Relaxed structures: C2/m Lu2Si2O7(110) on C2/m Y2Si2O7(110)

1 cell of Lu2Si2O7(110) on 1 of Y2Si2O7(110), with [001] along [001]; the film is strained by +2.7% and +0.4% in the plane and −1.3% along its normal. The learned potential PET-MAD placed the film on the substrate, for up to three pairs of terminations. DFT then relaxed up to 6 Å on each side of the interface, with the rest of the substrate held and the rest of the film rigid, and the same atoms of each slab alone.

The interface (8 Lu, 56 O, 16 Si and 8 Y atoms), relaxed in r2SCAN+rVV10:
88
Lattice="4.7177 0 0 -0.6992 5.6056 0 0 0 56" pbc="T T F"
O 4.326 2.728 7.347
O 2.838 0.401 7.608
Y 1.137 4.125 7.959
Si 3.5 1.703 8.291
O 2.367 2.684 9.019
O 4.453 1.182 9.549
O 0.442 4.527 9.96
Si 0.263 0.114 10.668
Y 1.892 3.091 11.162
O 3.042 5.031 11.46
O 1.179 1.02 11.668
O 3.34 2.363 12.812
O 0.746 4.017 12.841
Y 2.62 0.287 13.24
Si 4.264 3.362 13.713
O 3.34 4.506 14.421
O 0.261 2.48 14.887
O 1.9 0.454 15.354
Si 0.976 1.598 16.062
Y 2.62 4.674 16.535
O 4.494 0.944 16.934
O 1.9 2.597 16.963
O 4.039 3.926 18.195
O 1.445 5.58 18.225
Y 3.319 1.849 18.623
Si 0.246 4.925 19.096
O 0.021 0.463 19.805
O 0.96 4.043 20.271
O 2.599 2.017 20.737
Si 1.675 3.161 21.446
Y 4.019 0.631 21.918
O 0.475 2.506 22.317
O 2.599 4.16 22.346
O 2.841 1.536 23.609
O 0.025 5.489 23.59
Y 4.015 3.413 24.008
Si 1.645 0.888 24.487
O 0.713 2.031 25.184
O 2.363 0.033 25.682
O 3.268 3.573 26.112
Si 2.359 4.714 26.84
Y -0.03 2.171 27.294
O 1.142 4.065 27.692
O 3.997 0.085 27.752
O 1.405 1.399 28.924
O 3.505 3.141 28.942
Lu -0.011 4.946 29.314
Si 2.308 2.45 29.797
O 1.355 3.582 30.493
O 3.057 1.595 30.956
O 4.022 5.155 31.359
Si 3.789 0.681 32.081
Lu 0.676 3.777 32.546
O 1.872 5.598 32.915
O -0.008 1.708 32.969
O 2.098 3.004 34.083
O -0.484 4.725 34.122
Lu 1.411 0.941 34.493
Si 3.02 4.038 34.965
O 2.081 5.169 35.679
O 3.757 3.145 36.107
O 0.715 1.12 36.533
Si -0.224 2.251 37.248
Lu 1.385 5.348 37.719
O 3.28 1.564 38.09
O 0.698 3.285 38.129
O 0.924 0.689 39.295
O 2.808 4.574 39.256
Lu 2.12 2.511 39.666
Si 4.428 0.002 40.138
O 3.489 1.133 40.852
O -0.252 4.714 41.28
O 1.425 2.689 41.706
Si 0.486 3.821 42.42
Lu 2.794 1.312 42.892
O 3.99 3.133 43.263
O 1.407 4.854 43.302
O 4.248 0.552 44.361
O 1.682 2.205 44.577
Lu 2.852 4.112 44.867
Si 0.442 1.486 45.351
O 4.271 2.679 46.043
O 0.986 0.41 46.44
O 2.359 4.476 46.962
Si 1.233 5.483 47.698
Lu 3.58 3.068 47.974
O 2.635 1.19 48.332
O 0.359 4.441 48.581

The slab of C2/m Y2Si2O7(110) alone (28 O, 8 Si and 8 Y atoms), relaxed in r2SCAN+rVV10:
44
Lattice="4.7177 0 0 -0.6992 5.6056 0 0 0 33.6" pbc="T T F"
O 4.326 2.728 6.566
O 2.838 0.401 6.827
Y 1.137 4.125 7.178
Si 3.5 1.703 7.51
O 2.367 2.684 8.238
O 4.453 1.182 8.767
O 0.442 4.527 9.179
Si 0.263 0.114 9.886
Y 1.892 3.091 10.381
O 3.042 5.031 10.679
O 1.179 1.02 10.886
O 3.34 2.363 12.031
O 0.746 4.017 12.06
Y 2.62 0.287 12.459
Si 4.264 3.362 12.932
O 3.34 4.506 13.64
O 0.261 2.48 14.106
O 1.9 0.454 14.573
Si 0.976 1.598 15.281
Y 2.62 4.674 15.754
O 4.494 0.944 16.152
O 1.9 2.597 16.182
O 4.039 3.926 17.414
O 1.445 5.58 17.444
Y 3.319 1.849 17.842
Si 0.246 4.925 18.315
O 0.021 0.463 19.023
O 0.96 4.043 19.49
O 2.599 2.017 19.956
Si 1.675 3.161 20.664
Y 4.019 0.631 21.137
O 0.475 2.506 21.536
O 2.599 4.16 21.565
O 0.039 5.507 22.703
O 2.898 1.496 22.919
Y 4.053 3.435 23.213
Si 1.659 0.802 23.705
O 0.782 1.988 24.425
O 1.492 5.316 24.802
O 3.584 3.838 25.357
Si 2.436 4.81 26.069
Y 0.079 2.389 26.428
O 3.785 0.51 26.753
O 1.611 3.787 27.011

The strained slab of C2/m Lu2Si2O7(110) alone (8 Lu, 28 O and 8 Si atoms), relaxed in r2SCAN+rVV10:
44
Lattice="4.7177 0 0 -0.6992 5.6056 0 0 0 33.6" pbc="T T F"
O 3.139 3.425 6.973
O 1.567 1.069 7.215
Lu -0.075 4.79 7.557
Si 2.262 2.383 7.857
O 1.125 3.386 8.578
O 3.209 1.851 9.106
O 3.964 5.186 9.473
Si 3.765 0.762 10.179
Lu 0.65 3.749 10.666
O 2.519 0.035 10.942
O -0.029 1.7 11.157
O 2.094 2.998 12.19
O -0.489 4.719 12.229
Lu 1.406 0.935 12.6
Si 3.015 4.031 13.072
O 2.076 5.163 13.787
O 3.752 3.139 14.214
O 0.71 1.113 14.64
Si -0.228 2.245 15.355
Lu 1.381 5.342 15.826
O 3.276 1.558 16.197
O 0.693 3.279 16.236
O 0.92 0.683 17.402
O 2.803 4.567 17.363
Lu 2.115 2.505 17.773
Si 3.724 5.601 18.245
O 3.485 1.127 18.959
O -0.257 4.708 19.387
O 1.42 2.683 19.813
Si 0.481 3.815 20.528
Lu 2.789 1.306 20.999
O 3.985 3.127 21.37
O 1.402 4.848 21.409
O 4.243 0.546 22.469
O 1.677 2.199 22.684
Lu 2.847 4.105 22.974
Si 0.437 1.48 23.458
O 4.266 2.672 24.151
O 0.981 0.404 24.547
O 2.354 4.47 25.069
Si 1.228 5.477 25.805
Lu 3.575 3.062 26.081
O 2.631 1.184 26.439
O 0.354 4.435 26.688
